Relaxed point defects in CePt8 (R-3m)

Each is one defect in a periodic cell, named by the atoms that it adds and removes. Nearby atoms may have rearranged, and its site needn't be the most stable one. Unless it was free, the lattice is the bulk crystal's, which may come from another functional.

One Pt vacancy (Ce8Pt63), relaxed in r2SCAN:
71
Lattice="10.7881 0 0 -26.9703 -9.3505 0.0012 26.9703 -3.1152 -13.0615" pbc="T T T"
Pt 16.153 -9.357 -13.056
Pt 24.257 -4.653 -13.057
Pt 29.667 -4.639 -13.056
Ce 0.008 -12.45 -13.002
Pt 13.453 -10.895 -13
Pt 10.812 -9.354 -12.996
Ce 13.471 -7.799 -13.031
Pt 4.017 -10.175 -10.907
Pt 6.78 -10.122 -10.899
Pt 9.427 -10.121 -10.881
Pt 10.775 -7.782 -10.879
Pt 16.164 -7.76 -10.896
Pt 14.844 -5.463 -10.9
Pt 17.492 -5.454 -10.902
Pt 20.24 -5.489 -10.896
Pt 22.885 -5.47 -10.903
Pt 24.269 -3.074 -10.895
Pt 29.697 -3.07 -10.904
Pt -5.402 -10.938 -8.703
Pt -0.035 -10.896 -8.744
Pt 3.971 -8.588 -8.727
Pt 1.319 -8.541 -8.742
Pt 6.739 -8.541 -8.701
Pt 9.39 -8.542 -8.702
Pt 13.483 -6.271 -8.713
Pt 8.062 -6.245 -8.703
Pt 14.869 -3.875 -8.709
Pt 20.25 -3.874 -8.698
Pt 22.905 -3.882 -8.703
Pt 17.51 -3.822 -8.73
Ce -8.084 -10.91 -6.612
Ce -2.688 -10.904 -6.548
Pt 0.02 -9.362 -6.546
Pt -5.403 -9.35 -6.543
Pt -2.717 -7.78 -6.528
Pt 2.685 -7.792 -6.545
Ce -0.004 -6.241 -6.533
Ce 5.382 -6.227 -6.487
Pt 8.082 -4.675 -6.542
Pt 13.495 -4.686 -6.543
Pt 10.808 -3.123 -6.53
Pt 16.188 -3.1 -6.545
Pt -12.12 -8.582 -4.373
Pt -9.473 -8.582 -4.368
Pt -6.727 -8.585 -4.371
Pt -4.081 -8.58 -4.359
Pt -2.708 -6.2 -4.357
Pt 2.699 -6.208 -4.362
Pt 1.375 -3.91 -4.367
Pt 4.025 -3.91 -4.368
Pt 6.763 -3.903 -4.368
Pt 9.407 -3.902 -4.37
Pt 10.778 -1.528 -4.366
Pt 16.175 -1.523 -4.365
Pt -18.882 -9.373 -2.171
Pt -13.506 -9.369 -2.163
Pt -12.131 -6.989 -2.16
Pt -9.473 -7 -2.161
Pt -6.709 -6.998 -2.159
Pt -5.387 -4.712 -2.164
Pt -0.008 -4.7 -2.17
Pt 1.367 -2.322 -2.163
Pt 4.016 -2.316 -2.165
Pt 6.763 -2.32 -2.165
Pt 9.409 -2.316 -2.166
Pt -4.072 -7 -2.14
Ce -21.586 -9.344 -0.13
Ce -8.109 -4.666 -0.101
Pt -18.856 -7.769 0
Pt -5.415 -3.152 -0.002
Pt -0.015 -3.117 -0.005
